Relaxed structures from a DFT study of Cl at the asymmetric 52.2° grain boundary (3 -4 0)/(2 -11 10) (Σ75) in fcc Cu

They can include metastable forms and reference structures, such as a clean host or a free molecule. Learned potentials proposed many of the starting structures, and made any amorphous part.

The guest in the perfect crystal (1 Cl and 144 Cu atoms), relaxed in r2SCAN:
145
Lattice="13.1378 0 0 0.2433 13.1355 0 6.0823 -6.6827 9.5367" pbc="T T T"
Cu 13.342 13.058 0.005
Cu 8.523 11.746 0.134
Cu 10.935 12.404 0.076
Cu 6.088 11.089 0.197
Cu 1.215 9.68 0.338
Cu 3.651 10.423 0.265
Cu 11.926 8.986 0.41
Cu 7.053 7.676 0.523
Cu 9.47 8.341 0.468
Cu 4.657 7.025 0.606
Cu 10.417 4.923 0.798
Cu 12.747 5.697 0.843
Cu 2.282 6.488 0.802
Cu 5.645 3.567 0.917
Cu 8.026 4.236 0.853
Cu 11.365 1.454 1.118
Cu 8.993 0.785 1.186
Cu 3.379 2.847 1.192
Cu 4.156 -0.57 1.341
Cu 6.593 0.104 1.256
Cu 13.675 1.993 1.349
Cu 1.926 11.855 1.417
Cu 10.215 10.486 1.528
Cu 12.633 11.145 1.472
Cu 7.778 9.837 1.585
Cu 5.354 9.181 1.653
Cu 13.61 7.812 1.847
Cu 2.943 8.559 1.778
Cu 8.736 6.411 1.912
Cu 11.132 7.134 1.894
Cu 6.322 5.732 1.977
Cu 3.901 5.08 2.081
Cu 9.725 2.98 2.236
Cu 12.136 3.691 2.201
Cu 14.586 4.411 2.159
Cu 7.314 2.291 2.302
Cu 4.928 1.564 2.425
Cu 2.443 0.887 2.5
Cu 8.278 -1.142 2.636
Cu 10.69 -0.476 2.587
Cu 13.097 0.12 2.596
Cu 5.841 -1.803 2.71
Cu 3.651 10.672 2.807
Cu 14.344 9.963 2.887
Cu 7.038 7.9 3.015
Cu 9.454 8.587 2.982
Cu 11.9 9.262 2.953
Cu 4.618 7.237 3.129
Cu 15.328 6.566 3.245
Cu 8.022 4.464 3.349
Cu 10.453 5.168 3.296
Cu 12.886 5.863 3.287
Cu 5.589 3.775 3.425
Cu 11.452 1.73 3.622
Cu 3.157 3.108 3.569
Cu 9.019 1.051 3.677
Cu 13.875 2.436 3.662
Cu 6.591 0.354 3.763
Cu 4.139 -0.326 3.858
Cu 9.965 -2.382 4.044
Cu 12.383 -1.728 4.021
Cu 14.833 -1.022 3.95
Cu 7.768 10.089 4.088
Cu 5.338 9.404 4.162
Cu 13.616 8.034 4.349
Cu 16.057 8.725 4.279
Cu 8.752 6.624 4.409
Cu 11.184 7.328 4.376
Cu 6.32 5.938 4.468
Cu 3.906 5.282 4.594
Cu 9.751 3.238 4.722
Cu 12.172 3.92 4.704
Cu 14.614 4.609 4.666
Cu 7.3 2.531 4.796
Cu 4.862 1.837 4.9
Cu 15.553 1.166 4.986
Cu 8.281 -0.866 5.12
Cu 10.71 -0.184 5.09
Cu 13.132 0.48 5.061
Cu 5.829 -1.555 5.205
Cu 16.528 -2.244 5.313
Cu 14.096 -2.939 5.402
Cu 9.47 8.813 5.444
Cu 11.659 -3.635 5.471
Cu 7.056 8.129 5.462
Cu 4.638 7.452 5.648
Cu 15.348 6.775 5.729
Cu 10.477 5.383 5.8
Cu 12.928 6.077 5.767
Cu 5.587 3.966 5.937
Cu 8.036 4.67 5.857
Cu 16.306 3.326 6.047
Cu 11.45 2.001 6.139
Cu 13.869 2.674 6.119
Cu 9.031 1.364 6.16
Cu 17.222 -0.053 6.333
Cu 6.565 0.625 6.255
Cu 14.823 -0.758 6.445
Cu 9.984 -2.094 6.542
Cu 12.406 -1.434 6.507
Cu 7.529 -2.773 6.583
Cu 5.076 -3.483 6.664
Cu 15.806 -4.185 6.77
Cu 13.642 8.258 6.843
Cu 8.769 6.833 6.903
Cu 11.262 7.506 6.854
Cu 6.289 6.056 6.954
Cu 17.021 5.486 7.099
Cu 12.174 4.164 7.216
Cu 14.611 4.826 7.166
Cu 7.299 2.752 7.347
Cu 9.742 3.483 7.266
Cu 18.01 2.056 7.432
Cu 8.361 -0.481 7.535
Cu 15.556 1.416 7.495
Cu 5.706 -1.262 7.642
Cu 10.738 0.096 7.605
Cu 13.138 0.75 7.556
Cu 6.599 -5.003 7.815
Cu 9.493 -4.131 7.817
Cu 16.505 -2.004 7.817
Cu 14.113 -2.688 7.894
Cu 11.739 -3.356 7.965
Cu 17.439 -5.474 8.159
Cu 15.318 6.994 8.225
Cu 10.482 5.633 8.323
Cu 12.92 6.313 8.284
Cu 8.009 4.917 8.389
Cu 18.719 4.214 8.481
Cu 13.869 2.914 8.616
Cu 16.304 3.56 8.553
Cu 9.031 1.589 8.74
Cu 11.445 2.256 8.668
Cu 6.594 0.784 8.826
Cu 14.821 -0.507 8.945
Cu 17.231 0.175 8.88
Cu 12.414 -1.175 9.008
Cu 7.4 -1.838 9.1
Cu 9.994 -1.81 9.075
Cl 7.818 -3.902 9.236
Cu 18.196 -3.227 9.204
Cu 13.398 -4.637 9.342
Cu 15.796 -3.947 9.274
Cu 10.995 -5.341 9.411
Cu 8.553 -6.168 9.483

The guest in the perfect crystal (1 Cl and 144 Cu atoms), relaxed in r2SCAN:
145
Lattice="13.1378 0 0 0.2433 13.1355 0 6.0823 -6.6827 9.5367" pbc="T T T"
Cu 13.362 13.091 0.01
Cu 8.516 11.776 0.13
Cu 10.95 12.433 0.067
Cu 6.078 11.11 0.198
Cu 1.215 9.673 0.343
Cu 3.643 10.368 0.272
Cu 11.898 9.028 0.402
Cu 7.084 7.712 0.539
Cu 9.481 8.363 0.456
Cu 12.845 5.61 0.731
Cu 4.709 7.176 0.734
Cu 10.453 4.923 0.786
Cu 2.04 6.383 0.774
Cu 8.071 4.254 0.85
Cu 11.421 1.472 1.12
Cu 13.794 2.142 1.052
Cu 5.801 3.538 1.122
Cu 9.02 0.792 1.19
Cu 4.11 -0.593 1.35
Cu 6.584 0.117 1.275
Cu 2.966 2.686 1.287
Cu 1.923 11.832 1.406
Cu 10.206 10.524 1.518
Cu 12.642 11.174 1.461
Cu 7.782 9.869 1.586
Cu 5.37 9.246 1.711
Cu 11.164 7.098 1.845
Cu 13.561 7.82 1.826
Cu 2.899 8.5 1.78
Cu 8.749 6.419 1.91
Cu 6.327 5.768 2.013
Cu 14.563 4.38 2.135
Cu 3.876 5.097 2.093
Cu 9.741 2.978 2.235
Cu 12.153 3.667 2.17
Cu 4.87 1.574 2.434
Cu 7.353 2.253 2.356
Cu 13.118 0.211 2.52
Cu 2.387 0.808 2.529
Cu 8.268 -1.116 2.643
Cu 10.706 -0.454 2.569
Cu 5.835 -1.777 2.74
Cu 3.633 10.651 2.82
Cu 9.465 8.587 2.946
Cu 11.882 9.274 2.915
Cu 14.327 9.949 2.886
Cu 7.045 7.925 3.062
Cu 12.88 5.855 3.229
Cu 15.314 6.55 3.219
Cu 4.617 7.254 3.178
Cu 10.45 5.151 3.282
Cu 8.016 4.462 3.358
Cu 5.585 3.795 3.501
Cu 11.447 1.738 3.61
Cu 13.88 2.418 3.555
Cu 3.165 3.123 3.598
Cu 9.018 1.042 3.696
Cu 6.567 0.361 3.791
Cu 4.123 -0.334 3.883
Cu 9.953 -2.359 4.021
Cu 12.392 -1.694 3.977
Cu 14.81 -1.04 3.955
Cu 7.765 10.092 4.095
Cu 5.347 9.412 4.213
Cu 11.18 7.311 4.341
Cu 13.612 8.016 4.309
Cu 16.044 8.721 4.282
Cu 8.748 6.625 4.4
Cu 6.333 5.97 4.527
Cu 14.6 4.608 4.637
Cu 3.904 5.297 4.599
Cu 9.727 3.218 4.729
Cu 12.179 3.925 4.655
Cu 7.29 2.524 4.833
Cu 4.844 1.853 4.919
Cu 13.138 0.504 5.023
Cu 15.56 1.168 4.994
Cu 8.257 -0.868 5.139
Cu 10.708 -0.178 5.054
Cu 5.818 -1.556 5.246
Cu 16.523 -2.251 5.335
Cu 11.655 -3.635 5.377
Cu 14.087 -2.947 5.404
Cu 9.484 8.816 5.39
Cu 7.067 8.14 5.582
Cu 12.904 6.07 5.733
Cu 15.356 6.764 5.7
Cu 4.638 7.463 5.662
Cu 10.464 5.357 5.789
Cu 8.013 4.652 5.869
Cu 5.595 4.013 5.98
Cu 11.458 2.05 6.095
Cu 13.877 2.688 6.072
Cu 16.296 3.361 6.053
Cu 8.992 1.313 6.189
Cu 6.514 0.633 6.268
Cu 14.834 -0.746 6.44
Cu 17.251 -0.07 6.378
Cu 9.957 -2.086 6.515
Cu 12.412 -1.405 6.475
Cu 7.502 -2.793 6.596
Cu 5.095 -3.498 6.703
Cu 15.827 -4.19 6.776
Cu 11.196 7.521 6.835
Cu 13.689 8.193 6.787
Cu 8.716 6.739 6.886
Cu 6.31 6.173 7.032
Cu 14.601 4.851 7.149
Cu 17.038 5.513 7.099
Cu 12.17 4.17 7.199
Cu 9.726 3.44 7.28
Cu 17.984 2.103 7.428
Cu 7.299 2.744 7.365
Cu 10.785 0.204 7.471
Cu 13.165 0.784 7.538
Cu 15.565 1.437 7.49
Cu 8.14 -0.576 7.579
Cu 9.018 -4.319 7.739
Cu 11.924 -3.439 7.751
Cu 16.542 -2 7.827
Cu 5.796 -1.316 7.75
Cu 14.169 -2.668 7.898
Cu 6.725 -4.788 8.093
Cu 17.501 -5.454 8.158
Cu 15.347 7 8.217
Cu 10.436 5.605 8.322
Cu 12.909 6.32 8.256
Cu 8.008 4.901 8.414
Cu 16.296 3.601 8.549
Cu 18.731 4.247 8.487
Cu 13.872 2.944 8.601
Cu 11.458 2.277 8.673
Cu 6.522 0.863 8.813
Cu 9.021 1.474 8.759
Cu 14.842 -0.488 8.941
Cu 17.25 0.18 8.878
Cu 9.835 -1.16 9.039
Cu 12.422 -1.123 9.008
Cu 7.486 -2.541 9.137
Cu 18.223 -3.259 9.207
Cl 10.239 -3.229 9.16
Cu 13.422 -4.653 9.344
Cu 15.826 -3.95 9.275
Cu 10.983 -5.482 9.418
Cu 8.47 -6.073 9.475

The guest in the perfect crystal (1 Cl and 144 Cu atoms), relaxed in r2SCAN:
145
Lattice="13.1378 0 0 0.2433 13.1355 0 6.0823 -6.6827 9.5367" pbc="T T T"
Cu 13.362 13.061 0.003
Cu 8.535 11.758 0.133
Cu 10.942 12.426 0.07
Cu 6.125 11.076 0.198
Cu 1.187 9.662 0.338
Cu 3.625 10.466 0.252
Cu 11.912 8.995 0.41
Cu 7.052 7.691 0.524
Cu 9.488 8.338 0.462
Cu 4.637 7.037 0.597
Cu 2.209 6.334 0.688
Cu 10.436 4.939 0.794
Cu 12.874 5.619 0.755
Cu 5.675 3.59 0.919
Cu 8.038 4.257 0.853
Cu 11.372 1.472 1.113
Cu 8.999 0.804 1.184
Cu 6.607 0.12 1.261
Cu 13.617 2.246 1.262
Cu 3.378 3.119 1.264
Cu 4.267 -0.622 1.435
Cu 10.219 10.501 1.521
Cu 12.618 11.155 1.473
Cu 1.859 11.734 1.541
Cu 5.346 9.195 1.646
Cu 7.8 9.835 1.583
Cu 2.92 8.499 1.731
Cu 13.614 7.768 1.812
Cu 8.745 6.426 1.912
Cu 11.182 7.087 1.862
Cu 6.335 5.765 1.979
Cu 3.929 5.196 2.124
Cu 9.713 2.993 2.235
Cu 12.094 3.746 2.224
Cu 14.587 4.418 2.175
Cu 7.307 2.301 2.308
Cu 4.899 1.598 2.414
Cu 13.129 0.209 2.536
Cu 2.446 0.889 2.495
Cu 8.29 -1.127 2.633
Cu 10.707 -0.45 2.571
Cu 5.891 -1.831 2.744
Cu 3.653 10.626 2.822
Cu 11.906 9.251 2.939
Cu 14.325 9.888 2.917
Cu 7.051 7.925 3.031
Cu 9.487 8.578 2.959
Cu 4.632 7.285 3.141
Cu 15.32 6.581 3.221
Cu 8.008 4.476 3.349
Cu 10.428 5.175 3.311
Cu 12.879 5.868 3.278
Cu 5.58 3.799 3.43
Cu 11.453 1.75 3.607
Cu 13.886 2.438 3.634
Cu 3.162 3.123 3.616
Cu 9.017 1.054 3.676
Cu 6.584 0.36 3.765
Cu 4.146 -0.329 3.873
Cu 9.98 -2.365 4.017
Cu 12.403 -1.7 3.987
Cu 14.832 -1.018 3.957
Cu 7.803 10.085 4.092
Cu 5.356 9.414 4.177
Cu 16.056 8.72 4.281
Cu 8.742 6.642 4.412
Cu 11.184 7.331 4.374
Cu 13.605 8.013 4.356
Cu 6.312 5.969 4.484
Cu 3.898 5.314 4.61
Cu 9.74 3.217 4.729
Cu 12.172 3.923 4.702
Cu 14.604 4.627 4.669
Cu 7.299 2.527 4.799
Cu 4.88 1.847 4.915
Cu 13.148 0.498 5.034
Cu 15.587 1.162 4.99
Cu 8.28 -0.862 5.128
Cu 10.73 -0.157 5.057
Cu 5.836 -1.558 5.22
Cu 16.521 -2.238 5.314
Cu 14.093 -2.935 5.4
Cu 9.481 8.816 5.416
Cu 11.661 -3.614 5.455
Cu 7.061 8.144 5.509
Cu 15.334 6.787 5.729
Cu 4.629 7.477 5.653
Cu 8.028 4.685 5.833
Cu 10.47 5.388 5.791
Cu 12.903 6.083 5.782
Cu 5.6 4.014 5.949
Cu 11.456 1.989 6.125
Cu 13.902 2.664 6.096
Cu 16.318 3.351 6.063
Cu 9.012 1.288 6.191
Cu 6.567 0.58 6.271
Cu 14.834 -0.742 6.442
Cu 17.272 -0.081 6.368
Cu 10.016 -2.005 6.482
Cu 12.422 -1.408 6.491
Cu 7.532 -2.771 6.577
Cu 5.048 -3.448 6.653
Cu 15.798 -4.175 6.775
Cu 13.631 8.271 6.841
Cu 8.77 6.841 6.919
Cu 11.221 7.56 6.877
Cu 6.318 6.171 6.997
Cu 17.035 5.519 7.101
Cu 9.746 3.439 7.231
Cu 12.224 4.117 7.184
Cu 14.62 4.84 7.165
Cu 7.275 2.692 7.3
Cu 18.002 2.07 7.425
Cu 13.141 0.765 7.55
Cu 15.578 1.414 7.493
Cu 10.723 0.106 7.605
Cu 9.437 -3.88 7.73
Cu 5.819 -1.315 7.736
Cu 8.293 -0.604 7.661
Cu 16.52 -1.989 7.821
Cu 6.597 -4.732 7.885
Cu 14.119 -2.669 7.891
Cu 11.747 -3.339 7.959
Cu 17.468 -5.451 8.16
Cu 10.609 5.554 8.235
Cu 15.33 7.015 8.224
Cu 7.937 4.764 8.276
Cu 12.939 6.329 8.28
Cu 18.699 4.227 8.472
Cu 13.886 2.91 8.609
Cu 16.303 3.575 8.555
Cu 9.003 1.571 8.74
Cu 11.431 2.265 8.668
Cu 6.568 0.829 8.813
Cu 14.833 -0.495 8.944
Cu 17.268 0.162 8.881
Cu 12.421 -1.152 9.001
Cu 7.503 -2.398 9.131
Cu 10.014 -1.807 9.073
Cu 18.2 -3.226 9.204
Cu 13.399 -4.62 9.341
Cu 15.796 -3.929 9.272
Cu 10.998 -5.34 9.411
Cl 8.237 -4.661 9.382
Cu 8.9 6.41 9.513

The guest in the perfect crystal (1 Cl and 143 Cu atoms), relaxed in r2SCAN:
144
Lattice="13.1378 0 0 0.2433 13.1355 0 6.0823 -6.6827 9.5367" pbc="T T T"
Cl 13.135 0.005 0.003
Cu 8.494 11.76 0.135
Cu 10.87 12.428 0.07
Cu 6.086 11.078 0.201
Cu 1.221 9.694 0.333
Cu 3.659 10.388 0.267
Cu 11.918 9.011 0.4
Cu 7.058 7.655 0.531
Cu 9.486 8.335 0.467
Cu 4.624 6.976 0.598
Cu 12.896 5.611 0.733
Cu 2.192 6.296 0.664
Cu 10.46 4.922 0.8
Cu 5.596 3.555 0.929
Cu 8.026 4.237 0.863
Cu 3.172 2.875 0.998
Cu 0.756 2.254 1.1
Cu 8.991 0.812 1.196
Cu 11.379 1.546 1.166
Cu 4.149 -0.563 1.33
Cu 6.57 0.124 1.26
Cu 2.004 11.845 1.44
Cu 10.21 10.509 1.529
Cu 12.629 11.135 1.508
Cu 7.788 9.829 1.59
Cu 2.924 8.462 1.725
Cu 5.36 9.146 1.654
Cu 13.625 7.776 1.797
Cu 8.758 6.409 1.922
Cu 11.189 7.089 1.86
Cu 6.326 5.726 1.982
Cu 1.469 4.384 2.135
Cu 3.896 5.047 2.053
Cu 12.163 3.685 2.197
Cu 7.297 2.302 2.317
Cu 9.715 3.003 2.264
Cu 4.87 1.618 2.384
Cu 2.446 0.934 2.464
Cu 8.269 -1.125 2.65
Cu 10.695 -0.442 2.595
Cu 13.14 0.253 2.606
Cu 5.845 -1.812 2.713
Cu 3.669 10.627 2.796
Cu 11.912 9.248 2.934
Cu 14.357 9.945 2.859
Cu 7.057 7.901 3.044
Cu 9.488 8.58 2.985
Cu 4.625 7.219 3.113
Cu 15.328 6.542 3.186
Cu 10.46 5.163 3.32
Cu 12.893 5.85 3.256
Cu 5.594 3.789 3.44
Cu 8.025 4.478 3.379
Cu 3.166 3.111 3.516
Cu 13.873 2.431 3.591
Cu 8.999 1.055 3.708
Cu 11.431 1.744 3.653
Cu 4.144 -0.321 3.843
Cu 6.57 0.367 3.77
Cu 14.848 -1.009 3.918
Cu 9.975 -2.377 4.043
Cu 12.407 -1.694 3.987
Cu 7.789 10.078 4.101
Cu 2.921 8.708 4.241
Cu 5.358 9.394 4.171
Cu 13.623 8.024 4.315
Cu 8.761 6.652 4.436
Cu 11.19 7.333 4.383
Cu 6.326 5.964 4.478
Cu 14.599 4.604 4.645
Cu 3.891 5.286 4.565
Cu 12.166 3.915 4.711
Cu 7.3 2.542 4.829
Cu 9.733 3.228 4.77
Cu 4.868 1.853 4.895
Cu 15.575 1.171 4.975
Cu 10.706 -0.196 5.105
Cu 13.141 0.492 5.063
Cu 5.843 -1.567 5.226
Cu 8.277 -0.877 5.157
Cu 3.407 -2.251 5.299
Cu 11.677 -3.621 5.44
Cu 14.109 -2.937 5.37
Cu 9.491 8.833 5.497
Cu 4.619 7.465 5.622
Cu 7.06 8.15 5.553
Cu 15.323 6.778 5.698
Cu 10.468 5.402 5.832
Cu 12.897 6.09 5.77
Cu 5.593 4.026 5.949
Cu 8.036 4.713 5.887
Cu 16.3 3.345 6.025
Cu 13.872 2.668 6.1
Cu 9.007 1.294 6.22
Cu 11.441 1.979 6.162
Cu 6.574 0.607 6.284
Cu 14.842 -0.762 6.428
Cu 4.138 -0.085 6.354
Cu 12.409 -1.445 6.496
Cu 7.554 -2.791 6.606
Cu 9.979 -2.123 6.555
Cu 15.798 -4.17 6.745
Cu 5.11 -3.489 6.682
Cu 13.622 8.268 6.827
Cu 6.327 6.204 6.935
Cu 8.771 6.899 6.946
Cu 11.197 7.582 6.891
Cu 17.021 5.522 7.076
Cu 12.17 4.155 7.223
Cu 14.596 4.839 7.156
Cu 7.303 2.772 7.344
Cu 9.751 3.454 7.276
Cu 4.86 2.073 7.406
Cu 15.571 1.41 7.487
Cu 10.709 0.048 7.618
Cu 13.14 0.731 7.558
Cu 5.842 -1.319 7.744
Cu 8.277 -0.632 7.681
Cu 16.542 -2.005 7.816
Cu 14.107 -2.689 7.886
Cu 6.838 -4.679 8.032
Cu 9.256 -4.053 8.011
Cu 11.679 -3.372 7.95
Cu 17.462 -5.388 8.1
Cu 15.317 7.02 8.21
Cu 10.476 5.644 8.344
Cu 12.896 6.333 8.28
Cu 5.573 4.203 8.441
Cu 8.087 4.912 8.375
Cu 16.294 3.582 8.542
Cu 13.87 2.902 8.612
Cu 9.007 1.534 8.74
Cu 11.441 2.22 8.677
Cu 6.571 0.846 8.807
Cu 14.843 -0.519 8.942
Cu 17.274 0.161 8.876
Cu 12.409 -1.198 9.009
Cu 7.549 -2.554 9.14
Cu 9.98 -1.878 9.074
Cu 18.246 -3.236 9.207
Cu 13.38 -4.621 9.339
Cu 15.807 -3.931 9.273
Cu 10.973 -5.303 9.405
Cu 8.596 -5.972 9.47
